Relaxed crystal structures

Cu6ZnFe2Sn3S12 (I-4), relaxed in r2SCAN:
{"group": "I-4", "cell": {"a": 5.387, "c": 32.665}, "sites": [["Cu", "2a", 0, 0, 0], ["Cu", "2c", 0, 0.5, 0.25], ["Cu", "4e", 0, 0, 0.3335], ["Cu", "4f", 0, 0.5, 0.5834], ["Zn", "2b", 0, 0, 0.5], ["Fe", "4e", 0, 0, 0.1667], ["Sn", "2d", 0, 0.5, 0.75], ["Sn", "4f", 0, 0.5, 0.0833], ["S", "8g", 0.2343, 0.2586, 0.9598], ["S", "8g", 0.2388, 0.7364, 0.2066], ["S", "8g", 0.2387, 0.7377, 0.8734]]}

Cu6CdFe2Sn3S12 (I-4), relaxed in r2SCAN:
{"group": "I-4", "cell": {"a": 5.419, "c": 33.037}, "sites": [["Cu", "2a", 0, 0, 0], ["Cu", "2c", 0, 0.5, 0.25], ["Cu", "4e", 0, 0, 0.3315], ["Cu", "4f", 0, 0.5, 0.5866], ["Cd", "2b", 0, 0, 0.5], ["Fe", "4e", 0, 0, 0.1678], ["Sn", "2d", 0, 0.5, 0.75], ["Sn", "4f", 0, 0.5, 0.0861], ["S", "8g", 0.22, 0.2445, 0.9559], ["S", "8g", 0.238, 0.7377, 0.2074], ["S", "8g", 0.2412, 0.7363, 0.8711]]}

Cu6ZnFe2Ge3S12 (I-4), relaxed in r2SCAN:
{"group": "I-4", "cell": {"a": 5.275, "c": 31.815}, "sites": [["Cu", "2a", 0, 0, 0], ["Cu", "2c", 0, 0.5, 0.25], ["Cu", "4e", 0, 0, 0.3335], ["Cu", "4f", 0, 0.5, 0.5835], ["Zn", "2b", 0, 0, 0.5], ["Fe", "4e", 0, 0, 0.1668], ["Ge", "2d", 0, 0.5, 0.75], ["Ge", "4f", 0, 0.5, 0.0832], ["S", "8g", 0.2485, 0.2433, 0.9577], ["S", "8g", 0.2545, 0.7512, 0.2087], ["S", "8g", 0.2543, 0.7525, 0.8755]]}

Ag6Pb3ZnFe2S12 (I-4), relaxed in r2SCAN:
{"group": "I-4", "cell": {"a": 5.816, "c": 33.881}, "sites": [["Ag", "2a", 0, 0, 0], ["Ag", "2c", 0, 0.5, 0.25], ["Ag", "4e", 0, 0, 0.3332], ["Ag", "4f", 0, 0.5, 0.5826], ["Zn", "2b", 0, 0, 0.5], ["Fe", "4e", 0, 0, 0.1661], ["Pb", "2d", 0, 0.5, 0.75], ["Pb", "4f", 0, 0.5, 0.0832], ["S", "8g", 0.2603, 0.2694, 0.9614], ["S", "8g", 0.2182, 0.7628, 0.2033], ["S", "8g", 0.2224, 0.7644, 0.8709]]}

Pb3Cu6ZnFe2S12 (I-4), relaxed in r2SCAN:
{"group": "I-4", "cell": {"a": 5.491, "c": 32.943}, "sites": [["Cu", "2a", 0, 0, 0], ["Cu", "2c", 0, 0.5, 0.25], ["Cu", "4e", 0, 0, 0.3332], ["Cu", "4f", 0, 0.5, 0.5836], ["Zn", "2b", 0, 0, 0.5], ["Fe", "4e", 0, 0, 0.1665], ["Pb", "2d", 0, 0.5, 0.75], ["Pb", "4f", 0, 0.5, 0.0832], ["S", "8g", 0.2166, 0.2757, 0.9618], ["S", "8g", 0.2151, 0.7212, 0.2033], ["S", "8g", 0.2176, 0.7225, 0.8701]]}

Cu6ZnFe2Si3S12 (I-4), relaxed in r2SCAN:
{"group": "I-4", "cell": {"a": 5.224, "c": 31.303}, "sites": [["Cu", "2a", 0, 0, 0], ["Cu", "2c", 0, 0.5, 0.25], ["Cu", "4e", 0, 0, 0.3335], ["Cu", "4f", 0, 0.5, 0.5837], ["Zn", "2b", 0, 0, 0.5], ["Fe", "4e", 0, 0, 0.1667], ["Si", "2d", 0, 0.5, 0.75], ["Si", "4f", 0, 0.5, 0.0831], ["S", "8g", 0.2586, 0.2339, 0.9564], ["S", "8g", 0.2648, 0.7609, 0.2102], ["S", "8g", 0.2646, 0.762, 0.877]]}
